Relaxed structures from a DFT study of these cases:
- Nb (Im-3m)
- pseudomorphic Nb on bare WC(0001), ending in W

They can include metastable forms and reference structures, such as a clean host or a free molecule. Learned potentials proposed many of the starting structures, and made any amorphous part.

Whole layers (C3NbW4), relaxed in r2SCAN+rVV10 with the first 3 atoms held:
8
Lattice="2.5176 1.4536 0 -2.5176 1.4536 0 0 0 30.5" pbc="T T F"
W 0 0 2
C -0.839 1.454 3.416
W 0 0 4.833
C -0.839 1.454 6.254
W 0 0 7.668
C -0.839 1.453 9.105
W 0 0 10.481
Nb -0.839 1.453 12.972

Whole layers (C3NbW4, net moment 0.3 μB), relaxed in r2SCAN+rVV10 with the first 3 atoms held:
8
Lattice="2.5176 1.4536 0 -2.5176 1.4536 0 0 0 30.5" pbc="T T F"
W 0 0 2
C -0.839 1.454 3.416
W 0 0 4.833
C -0.839 1.454 6.256
W 0 0 7.667
C -0.84 1.454 9.108
W -0.001 0.001 10.483
Nb 0.839 1.455 12.953

Whole layers (C3NbW4), relaxed in r2SCAN+rVV10 with the first 3 atoms held:
8
Lattice="2.5176 1.4536 0 -2.5176 1.4536 0 0 0 30.5" pbc="T T F"
W 0 0 2
C -0.839 1.454 3.416
W 0 0 4.833
C -0.839 1.453 6.253
W 0 0 7.668
C -0.838 1.456 9.102
W -0.005 2.899 10.482
Nb -0.701 1.692 12.948

Whole layers (C3NbW4), relaxed in r2SCAN+rVV10 with the first 3 atoms held:
8
Lattice="2.5176 1.4536 0 -2.5176 1.4536 0 0 0 30.5" pbc="T T F"
W 0 0 2
C -0.839 1.454 3.416
W 0 0 4.833
C -0.839 1.454 6.254
W 0 0 7.668
C -0.838 1.454 9.097
W -2.508 1.454 10.493
Nb -0.041 1.454 12.841

Whole layers (C3NbW4), relaxed in PBEsol with the first 3 atoms held:
8
Lattice="2.5176 1.4536 0 -2.5176 1.4536 0 0 0 30.5" pbc="T T F"
W 0 0 2
C -0.839 1.454 3.416
W 0 0 4.833
C -0.84 1.454 6.248
W 0 0 7.66
C -0.837 1.454 9.083
W -2.507 1.454 10.476
Nb -0.049 1.454 12.81

Whole layers (C3NbW4), relaxed in rev-vdW-DF2 with the first 3 atoms held:
8
Lattice="2.5176 1.4536 0 -2.5176 1.4536 0 0 0 30.5" pbc="T T F"
W 0 0 2
C -0.839 1.454 3.416
W 0 0 4.833
C -0.839 1.454 6.26
W 0 0 7.682
C -0.837 1.454 9.116
W -2.508 1.454 10.52
Nb -0.064 1.454 12.881

Whole layers (C3NbW4), relaxed in RPBE with the first 3 atoms held:
8
Lattice="2.5176 1.4536 0 -2.5176 1.4536 0 0 0 30.5" pbc="T T F"
W 0 0 2
C -0.839 1.454 3.416
W 0 0 4.833
C -0.84 1.453 6.273
W 2.516 1.454 7.704
C -0.84 1.454 9.15
W -2.513 1.454 10.561
Nb -0.101 1.453 12.963

Whole layers (C3Nb2W4), relaxed in r2SCAN+rVV10 with the first 3 atoms held:
9
Lattice="2.5176 1.4536 0 -2.5176 1.4536 0 0 0 30.5" pbc="T T F"
W 0 0 2
C -0.839 1.454 3.416
W 0 0 4.833
C -0.84 1.453 6.254
W 0 2.906 7.668
C -0.835 1.45 9.1
W 0.01 2.901 10.487
Nb 0.012 1.427 12.917
Nb 1.269 2.156 15.323

Whole layers (C3Nb2W4), relaxed in r2SCAN+rVV10 with the first 3 atoms held:
9
Lattice="2.5176 1.4536 0 -2.5176 1.4536 0 0 0 30.5" pbc="T T F"
W 0 0 2
C -0.839 1.454 3.416
W 0 0 4.833
C -0.839 1.454 6.252
W 0.001 0.001 7.668
C -0.839 1.454 9.094
W 2.517 1.453 10.489
Nb -1.258 0.732 12.877
Nb 0.004 0.018 15.226

Whole layers (C3Nb2W4), relaxed in r2SCAN+rVV10 with the first 3 atoms held:
9
Lattice="2.5176 1.4536 0 -2.5176 1.4536 0 0 0 30.5" pbc="T T F"
W 0 0 2
C -0.839 1.454 3.416
W 0 0 4.833
C -0.839 1.453 6.254
W -2.517 1.453 7.668
C -0.839 1.457 9.1
W 0 0.009 10.487
Nb 1.275 0.743 12.918
Nb 0.014 1.466 15.324

Whole layers (C3Nb2W4), relaxed in r2SCAN+rVV10 with the first 3 atoms held:
9
Lattice="2.5176 1.4536 0 -2.5176 1.4536 0 0 0 30.5" pbc="T T F"
W 0 0 2
C -0.839 1.454 3.416
W 0 0 4.833
C -0.839 1.453 6.252
W 0 2.906 7.668
C -0.839 1.454 9.094
W -0.001 0 10.489
Nb -1.257 2.178 12.877
Nb 0.008 2.894 15.227

Whole layers (C3Nb2W4), relaxed in r2SCAN+rVV10 with the first 3 atoms held:
9
Lattice="2.5176 1.4536 0 -2.5176 1.4536 0 0 0 30.5" pbc="T T F"
W 0 0 2
C -0.839 1.454 3.416
W 0 0 4.833
C -0.84 1.454 6.252
W 2.516 1.454 7.668
C -0.84 1.454 9.094
W -0.001 0.001 10.489
Nb -0.008 1.456 12.877
Nb 2.495 1.457 15.226

Whole layers (C3Nb2W4), relaxed in PBEsol with the first 3 atoms held:
9
Lattice="2.5176 1.4536 0 -2.5176 1.4536 0 0 0 30.5" pbc="T T F"
W 0 0 2
C -0.839 1.454 3.416
W 0 0 4.833
C -0.84 1.453 6.246
W 2.517 1.453 7.66
C -0.838 1.453 9.081
W -2.515 1.453 10.473
Nb -0.004 1.457 12.839
Nb 2.503 1.459 15.132

Whole layers (C3Nb2W4), relaxed in rev-vdW-DF2 with the first 3 atoms held:
9
Lattice="2.5176 1.4536 0 -2.5176 1.4536 0 0 0 30.5" pbc="T T F"
W 0 0 2
C -0.839 1.454 3.416
W 0 0 4.833
C -0.839 1.454 6.258
W 0 0 7.682
C -0.839 1.454 9.113
W -2.515 1.453 10.517
Nb -0.016 1.454 12.911
Nb 2.489 1.453 15.252

Whole layers (C3Nb2W4), relaxed in RPBE with the first 3 atoms held:
9
Lattice="2.5176 1.4536 0 -2.5176 1.4536 0 0 0 30.5" pbc="T T F"
W 0 0 2
C -0.839 1.454 3.416
W 0 0 4.833
C -0.84 1.453 6.271
W -0.001 2.906 7.704
C -0.839 1.452 9.148
W 0.001 2.905 10.559
Nb -0.036 1.448 13.001
Nb 2.465 1.446 15.407

Whole layers (C3Nb3W4), relaxed in r2SCAN+rVV10 with the first 3 atoms held:
10
Lattice="2.5176 1.4536 0 -2.5176 1.4536 0 0 0 30.5" pbc="T T F"
W 0 0 2
C -0.839 1.454 3.416
W 0 0 4.833
C -0.84 1.454 6.251
W 2.516 1.454 7.669
C -0.84 1.454 9.096
W -0.001 0.001 10.49
Nb -0.007 1.453 12.887
Nb 2.508 1.454 15.305
Nb -0.009 1.454 17.653

Whole layers (C3Nb3W4), relaxed in r2SCAN+rVV10 with the first 3 atoms held:
10
Lattice="2.5176 1.4536 0 -2.5176 1.4536 0 0 0 30.5" pbc="T T F"
W 0 0 2
C -0.839 1.454 3.416
W 0 0 4.833
C -0.84 1.454 6.252
W -0.001 0 7.669
C -0.838 1.455 9.096
W 0.003 0.001 10.49
Nb 0.001 1.459 12.887
Nb -0.003 0.01 15.36
Nb 1.256 0.743 17.755

Whole layers (C3Nb3W4), relaxed in r2SCAN+rVV10 with the first 3 atoms held:
10
Lattice="2.5176 1.4536 0 -2.5176 1.4536 0 0 0 30.5" pbc="T T F"
W 0 0 2
C -0.839 1.454 3.416
W 0 0 4.833
C -0.839 1.453 6.253
W 0.001 2.906 7.668
C -0.835 1.449 9.098
W -2.506 1.449 10.487
Nb 0.037 1.413 12.907
Nb 1.219 2.122 15.405
Nb -1.293 2.101 17.807

Whole layers (C3Nb3W4), relaxed in r2SCAN+rVV10 with the first 3 atoms held:
10
Lattice="2.5176 1.4536 0 -2.5176 1.4536 0 0 0 30.5" pbc="T T F"
W 0 0 2
C -0.839 1.454 3.416
W 0 0 4.833
C -0.84 1.454 6.253
W 2.517 1.453 7.668
C -0.835 1.451 9.099
W -2.507 1.448 10.488
Nb 0.045 1.433 12.912
Nb 1.296 2.157 15.38
Nb 0.048 1.438 17.72

Whole layers (C3Nb3W4), relaxed in PBEsol with the first 3 atoms held:
10
Lattice="2.5176 1.4536 0 -2.5176 1.4536 0 0 0 30.5" pbc="T T F"
W 0 0 2
C -0.839 1.454 3.416
W 0 0 4.833
C -0.84 1.454 6.246
W 2.516 1.454 7.66
C -0.839 1.454 9.082
W 0 0.001 10.473
Nb -0.01 1.455 12.852
Nb 2.506 1.458 15.225
Nb -0.01 1.458 17.526

Whole layers (C3Nb3W4), relaxed in rev-vdW-DF2 with the first 3 atoms held:
10
Lattice="2.5176 1.4536 0 -2.5176 1.4536 0 0 0 30.5" pbc="T T F"
W 0 0 2
C -0.839 1.454 3.416
W 0 0 4.833
C -0.84 1.454 6.257
W 2.517 1.454 7.682
C -0.839 1.454 9.115
W -2.517 1.453 10.518
Nb -0.012 1.453 12.921
Nb 2.503 1.453 15.333
Nb -0.012 1.453 17.674

Whole layers (C3Nb3W4), relaxed in RPBE with the first 3 atoms held:
10
Lattice="2.5176 1.4536 0 -2.5176 1.4536 0 0 0 30.5" pbc="T T F"
W 0 0 2
C -0.839 1.454 3.416
W 0 0 4.833
C -0.84 1.454 6.27
W 2.516 1.454 7.704
C -0.841 1.454 9.149
W -0.002 0.001 10.559
Nb -0.03 1.456 13.006
Nb 2.478 1.457 15.482
Nb -0.04 1.458 17.877
